Relaxed point defects in TiSiRu2 (Fm-3m)

Each is one defect in a periodic cell, named by the atoms that it adds and removes. Nearby atoms may have rearranged, and its site needn't be the most stable one. Unless it was free, the lattice is the bulk crystal's, which may come from another functional.

One Si vacancy (Ru32Si15Ti16), relaxed in r2SCAN:
63
Lattice="-5.9602 5.9602 -5.9602 5.9602 5.9602 -5.9602 5.9602 -5.9602 -5.9602" pbc="T T T"
Ru 4.47 4.47 -13.404
Si 2.967 2.967 -11.92
Ti 5.96 2.98 -11.92
Ti 2.98 5.96 -11.92
Ru 1.497 1.497 -10.423
Ru 4.477 1.49 -10.43
Ru 7.443 1.49 -10.43
Ru 1.49 4.477 -10.43
Ru 4.47 4.47 -10.437
Ru 1.49 7.443 -10.43
Ti 0 0 -8.98
Si 2.967 0 -8.954
Si 8.954 0 -8.954
Si 0 2.967 -8.954
Si 0 8.954 -8.954
Ti 5.96 0 -8.94
Ti 2.98 2.98 -8.94
Si 5.96 2.993 -8.927
Ti 0 5.96 -8.94
Si 2.993 5.96 -8.927
Ru 4.47 -1.483 -7.45
Ru 7.45 -1.483 -7.45
Ru 4.47 1.483 -7.45
Ru 7.45 1.483 -7.45
Ru -1.483 4.47 -7.45
Ru 1.483 4.47 -7.45
Ru 4.463 4.463 -7.458
Ru -1.483 7.45 -7.45
Ru 1.483 7.45 -7.45
Ru 1.49 -1.49 -7.443
Ru -1.49 1.49 -7.443
Ru 1.49 1.49 -7.443
Si 2.993 -2.993 -5.96
Ti 5.96 -3.02 -5.96
Si 0 0 -5.96
Ti 2.98 0 -5.96
Si 5.96 0 -5.96
Si -2.993 2.993 -5.96
Ti 0 2.98 -5.96
Si 2.993 2.993 -5.96
Ti 5.96 3.02 -5.96
Ti -3.02 5.96 -5.96
Si 0 5.96 -5.96
Ti 3.02 5.96 -5.96
Ru 4.463 -4.463 -4.463
Ru 1.49 -1.49 -4.477
Ru 4.47 -1.483 -4.47
Ru -1.49 1.49 -4.477
Ru 1.49 1.49 -4.477
Ru 4.47 1.483 -4.47
Ru -4.463 4.463 -4.463
Ru -1.483 4.47 -4.47
Ru 1.483 4.47 -4.47
Ru 4.463 4.463 -4.463
Ti 2.98 -2.98 -2.98
Si 2.967 0 -2.967
Ti -2.98 2.98 -2.98
Si 0 2.967 -2.967
Ti 2.98 2.98 -2.98
Ti 0 0 -2.94
Ru 1.497 -1.497 -1.497
Ru -1.497 1.497 -1.497
Ru 1.497 1.497 -1.497
